Relaxed crystal structures

GdAu2Zn (Fm-3m), relaxed in r2SCAN:
{"group": "Fm-3m", "cell": {"a": 6.834}, "sites": [["Gd", "4a", 0, 0, 0], ["Zn", "4b", 0.5, 0.5, 0.5], ["Au", "8c", 0.25, 0.25, 0.25]]}

GdPtZn2 (I4/mmm), relaxed in r2SCAN:
{"group": "I4/mmm", "cell": {"a": 4.693, "c": 6.277}, "sites": [["Gd", "2a", 0, 0, 0], ["Pt", "2b", 0, 0, 0.5], ["Zn", "4d", 0, 0.5, 0.25]]}

GdRuZn2 (Fm-3m), relaxed in r2SCAN:
{"group": "Fm-3m", "cell": {"a": 6.504}, "sites": [["Gd", "4a", 0, 0, 0], ["Ru", "4b", 0.5, 0.5, 0.5], ["Zn", "8c", 0.25, 0.25, 0.25]]}

GdAu2Cd (Fm-3m), relaxed in r2SCAN:
{"group": "Fm-3m", "cell": {"a": 6.975}, "sites": [["Gd", "4a", 0, 0, 0], ["Cd", "4b", 0.5, 0.5, 0.5], ["Au", "8c", 0.25, 0.25, 0.25]]}

GdAuZn2 (Fm-3m), relaxed in r2SCAN:
{"group": "Fm-3m", "cell": {"a": 6.622}, "sites": [["Gd", "4a", 0, 0, 0], ["Au", "4b", 0.5, 0.5, 0.5], ["Zn", "8c", 0.25, 0.25, 0.25]]}
